Relaxed crystal structures

InNb3O6 (Cmcm), relaxed in r2SCAN:
{"group": "Cmcm", "cell": {"a": 8.86, "b": 5.1, "c": 14.072}, "sites": [["In", "4a", 0, 0, 0], ["Nb", "4c", 0, 0.0312, 0.25], ["Nb", "8g", 0.163, 0.5206, 0.25], ["O", "8f", 0, 0.3066, 0.6635], ["O", "16h", 0.1678, 0.1846, 0.1641]]}

InNb3O6 (P6322), relaxed in r2SCAN:
{"group": "P6_322", "cell": {"a": 5.052, "c": 11.222}, "sites": [["In", "2c", "1/3", "2/3", 0.25], ["Nb", "6g", 0.3313, 0, 0], ["O", "12i", 0.6528, -0.0126, 0.1164]]}

InNb3O6 (P21), relaxed in r2SCAN:
{"group": "P2_1", "cell": {"a": 37.415, "b": 4.862, "c": 6.002, "beta": 87.79}, "sites": [["In", "2a", 0.411, 0.5191, 0.2808], ["In", "2a", 0.4419, 0.3238, 0.7674], ["In", "2a", 0.4747, 0.8289, 0.0132], ["In", "2a", 0.4751, 0.83, 0.5018], ["Nb", "2a", 0.0303, 0.5132, 0.1442], ["Nb", "2a", 0.0343, 0.4681, 0.5895], ["Nb", "2a", 0.0989, 0.0132, 0.3231], ["Nb", "2a", 0.0949, -0.032, 0.8777], ["Nb", "2a", 0.1634, 0.468, 0.0569], ["Nb", "2a", 0.1595, 0.5132, 0.6121], ["Nb", "2a", 0.2234, -0.0299, 0.344], ["Nb", "2a", 0.2285, 0.0104, 0.7919], ["Nb", "2a", 0.2898, 0.502, 0.0804], ["Nb", "2a", 0.2921, 0.4812, 0.5149], ["Nb", "2a", 0.3484, 0.0779, 0.281], ["Nb", "2a", 0.3552, -0.0504, 0.7833], ["O", "2a", 0.0037, 0.2636, 0.3599], ["O", "2a", 0.0058, 0.2919, 0.8797], ["O", "2a", 0.0609, 0.7176, 0.3738], ["O", "2a", 0.0587, 0.6895, 0.854], ["O", "2a", 0.0683, 0.2177, 0.0936], ["O", "2a", 0.0705, 0.1894, 0.6133], ["O", "2a", 0.1254, 0.7632, 0.1072], ["O", "2a", 0.1233, 0.7923, 0.5879], ["O", "2a", 0.1352, 0.291, 0.3474], ["O", "2a", 0.1329, 0.2639, 0.8278], ["O", "2a", 0.1875, 0.6876, 0.3215], ["O", "2a", 0.1907, 0.7143, 0.8417], ["O", "2a", 0.1997, 0.1883, 0.0785], ["O", "2a", 0.1975, 0.2183, 0.5651], ["O", "2a", 0.2533, 0.7869, 0.0614], ["O", "2a", 0.2555, 0.7727, 0.5624], ["O", "2a", 0.2614, 0.262, 0.299], ["O", "2a", 0.2655, 0.2865, 0.8079], ["O", "2a", 0.3184, 0.76, 0.2976], ["O", "2a", 0.3175, 0.706, 0.7913], ["O", "2a", 0.332, 0.2317, -0.0008], ["O", "2a", 0.3339, 0.2328, 0.5749], ["O", "2a", 0.3809, 0.8735, 0.0419], ["O", "2a", 0.3808, 0.8678, 0.5131]]}

InNb3O6 (P21/c), relaxed in r2SCAN:
{"group": "P2_1/c", "cell": {"a": 39.623, "b": 4.859, "c": 5.664, "beta": 91.49}, "sites": [["In", "4e", 0.4135, 0.8633, 0.1982], ["In", "4e", 0.479, 0.1006, 0.2445], ["Nb", "4e", 0.0347, -0.0231, 0.8417], ["Nb", "4e", 0.0941, 0.0232, 0.6261], ["Nb", "4e", 0.1634, -0.0232, 0.3094], ["Nb", "4e", 0.2228, 0.0234, 0.0937], ["Nb", "4e", 0.2921, -0.0239, 0.777], ["Nb", "4e", 0.3513, 0.031, 0.5627], ["O", "4e", 0.0483, 0.2731, 0.0788], ["O", "4e", 0.0123, 0.6979, 0.6542], ["O", "4e", 0.1164, 0.3022, 0.8136], ["O", "4e", 0.0804, 0.7268, 0.3891], ["O", "4e", 0.177, 0.2735, 0.5463], ["O", "4e", 0.141, 0.6977, 0.1221], ["O", "4e", 0.245, 0.3038, 0.2807], ["O", "4e", 0.2092, 0.7259, 0.8576], ["O", "4e", 0.3052, 0.2763, 1.0112], ["O", "4e", 0.2699, 0.6964, 0.589], ["O", "4e", 0.3742, 0.2944, 0.7513], ["O", "4e", 0.3378, 0.7254, 0.3273]]}

InNb3O6 (P-1), relaxed in r2SCAN:
{"group": "P-1", "cell": {"a": 27.297, "b": 7.485, "c": 6.009, "alpha": 66.38, "beta": 87.45, "gamma": 82.4}, "sites": [["In", "2i", 0.4239, 0.5392, 0.532], ["In", "2i", 0.4251, 0.5354, 1.0294], ["In", "2i", 0.5012, 0.2144, 0.3913], ["In", "2i", 0.499, 0.2156, 0.8896], ["Nb", "2i", 0.0679, 0.7124, 0.3525], ["Nb", "2i", 0.0584, 0.7244, 0.9029], ["Nb", "2i", 0.0623, 0.2376, 0.8425], ["Nb", "2i", 0.0642, 0.1991, 0.4123], ["Nb", "2i", 0.1922, 0.1488, 0.5995], ["Nb", "2i", 0.1869, 0.1584, 0.1465], ["Nb", "2i", 0.1894, 0.6718, 0.0951], ["Nb", "2i", 0.1898, 0.6347, 0.6703], ["Nb", "2i", 0.321, 0.5893, 0.8314], ["Nb", "2i", 0.3097, 0.5948, 0.3945], ["Nb", "2i", 0.3187, 0.1109, 0.3374], ["Nb", "2i", 0.3195, 0.0693, 0.8617], ["O", "2i", 0.0624, 0.9433, 0.0297], ["O", "2i", 0.064, 0.9197, 0.5203], ["O", "2i", 0.0643, 0.4936, 0.2252], ["O", "2i", 0.0628, 0.5166, 0.7356], ["O", "2i", 0.0126, 0.2411, 0.1336], ["O", "2i", 0.0067, 0.2508, 0.6081], ["O", "2i", 0.1157, 0.1946, 0.1234], ["O", "2i", 0.1199, 0.1859, 0.6469], ["O", "2i", 0.1905, 0.377, 0.2784], ["O", "2i", 0.1913, 0.3528, 0.7713], ["O", "2i", 0.1907, -0.0702, 0.4747], ["O", "2i", 0.1912, -0.0474, 0.9839], ["O", "2i", 0.1388, 0.6756, 0.3859], ["O", "2i", 0.1328, 0.689, 0.8663], ["O", "2i", 0.2399, 0.6294, 0.388], ["O", "2i", 0.2468, 0.6266, 0.8873], ["O", "2i", 0.3198, 0.7859, 0.0363], ["O", "2i", 0.3149, 0.8204, 0.5139], ["O", "2i", 0.3202, 0.393, 0.2336], ["O", "2i", 0.3146, 0.3643, 0.741], ["O", "2i", 0.2642, 0.1208, 0.1249], ["O", "2i", 0.2647, 0.1136, 0.6238], ["O", "2i", 0.3627, 0.0709, 0.1122], ["O", "2i", 0.3622, 0.0654, 0.6163]]}

InNb3O6 (P4/mmm), relaxed in r2SCAN:
{"group": "P4/mmm", "cell": {"a": 4.052, "c": 16.588}, "sites": [["In", "2g", 0, 0, 0.2748], ["Nb", "2f", 0, 0.5, 0], ["Nb", "2h", 0.5, 0.5, 0.1397], ["Nb", "2h", 0.5, 0.5, 0.3858], ["O", "1a", 0, 0, 0], ["O", "4i", 0, 0.5, 0.1277], ["O", "2h", 0.5, 0.5, 0.2564], ["O", "4i", 0, 0.5, 0.3757], ["O", "1d", 0.5, 0.5, 0.5]]}

InNb3O6 (P1), relaxed in r2SCAN:
{"group": "P1", "cell": {"a": 7.952, "b": 7.904, "c": 7.611, "alpha": 90.65, "beta": 90.93, "gamma": 120.08}, "sites": [["In", "1a", 0.73, 0.385, 0.31], ["In", "1a", 0.2953, -0.1896, 0.5075], ["In", "1a", 0.2777, 0.4502, 0.4375], ["Nb", "1a", 0.7065, 0.7691, 0.063], ["Nb", "1a", 0.1287, 0.9485, 0.0736], ["Nb", "1a", -0.0436, 0.1903, 0.0671], ["Nb", "1a", 0.1478, 0.1565, 0.782], ["Nb", "1a", 0.7319, -0.0096, 0.7759], ["Nb", "1a", 0.897, 0.739, 0.7773], ["Nb", "1a", 0.2672, 0.6428, 0.0691], ["Nb", "1a", 0.5917, 0.2978, 0.7563], ["Nb", "1a", -0.0953, -0.0456, 0.4199], ["O", "1a", 0.3536, 0.133, -0.0763], ["O", "1a", 0.7601, 0.2253, -0.0846], ["O", "1a", 0.6679, 0.5359, -0.0811], ["O", "1a", 0.4999, 0.7981, -0.0836], ["O", "1a", 0.0947, 0.7094, -0.0774], ["O", "1a", 0.1809, 0.3916, -0.0807], ["O", "1a", 0.136, 0.1563, 0.268], ["O", "1a", 0.7499, -0.0035, 0.2514], ["O", "1a", 0.9047, 0.7614, 0.253], ["O", "1a", 0.7176, 0.7841, 0.5847], ["O", "1a", 0.1037, 0.9202, 0.5885], ["O", "1a", -0.0316, 0.1741, 0.5862], ["O", "1a", 0.4444, 0.5885, 0.2075], ["O", "1a", 0.3045, 0.8576, 0.2243], ["O", "1a", 0.0562, 0.4558, 0.222], ["O", "1a", 0.3989, 0.3345, 0.6227], ["O", "1a", 0.5364, 0.0596, 0.6257], ["O", "1a", 0.8043, 0.4715, 0.6236]]}

InNb3O6 (P-421m), relaxed in r2SCAN:
{"group": "P-42_1m", "cell": {"a": 4.861, "c": 45.604}, "sites": [["In", "4e", 0.2578, 0.7578, 0.4282], ["In", "4e", 0.2604, 0.7604, 0.5244], ["Nb", "2c", 0, 0.5, 0.6286], ["Nb", "2c", 0, 0.5, 0.6887], ["Nb", "2c", 0, 0.5, 0.7569], ["Nb", "2c", 0, 0.5, 0.8164], ["Nb", "2c", 0, 0.5, 0.8863], ["Nb", "2c", 0, 0.5, 0.9466], ["Nb", "2c", 0, 0.5, 0.0165], ["Nb", "2c", 0, 0.5, 0.0769], ["Nb", "2c", 0, 0.5, 0.1469], ["Nb", "2c", 0, 0.5, 0.2079], ["Nb", "2c", 0, 0.5, 0.2775], ["Nb", "2c", 0, 0.5, 0.3489], ["O", "4e", 0.2819, 0.7819, 0.626], ["O", "4e", 0.3017, 0.8017, 0.6901], ["O", "4e", 0.2965, 0.7965, 0.7541], ["O", "4e", 0.2814, 0.7814, 0.8233], ["O", "4e", 0.2934, 0.7934, 0.8866], ["O", "4e", 0.2786, 0.7786, 0.9539], ["O", "4e", 0.2929, 0.7929, 0.0174], ["O", "4e", 0.2782, 0.7782, 0.0844], ["O", "4e", 0.2932, 0.7932, 0.148], ["O", "4e", 0.2774, 0.7774, 0.2147], ["O", "4e", 0.2946, 0.7946, 0.2775], ["O", "4e", 0.2803, 0.7803, 0.34]]}

InNb3O6 (Pnma), relaxed in r2SCAN:
{"group": "Pnma", "cell": {"a": 10.858, "b": 2.967, "c": 14.719}, "sites": [["In", "4c", 0.0833, 0.25, 0.091], ["Nb", "4c", 0.1033, 0.25, 0.6722], ["Nb", "4c", 0.2645, 0.25, 0.3179], ["Nb", "4c", 0.3667, 0.25, 0.956], ["O", "4c", 0.1865, 0.25, 0.9115], ["O", "4c", 0.1913, 0.25, 0.5445], ["O", "4c", 0.2585, 0.25, 0.1789], ["O", "4c", 0.3737, 0.25, 0.8158], ["O", "4c", 0.4448, 0.25, 0.265], ["O", "4c", 0.4917, 0.25, 0.0759]]}
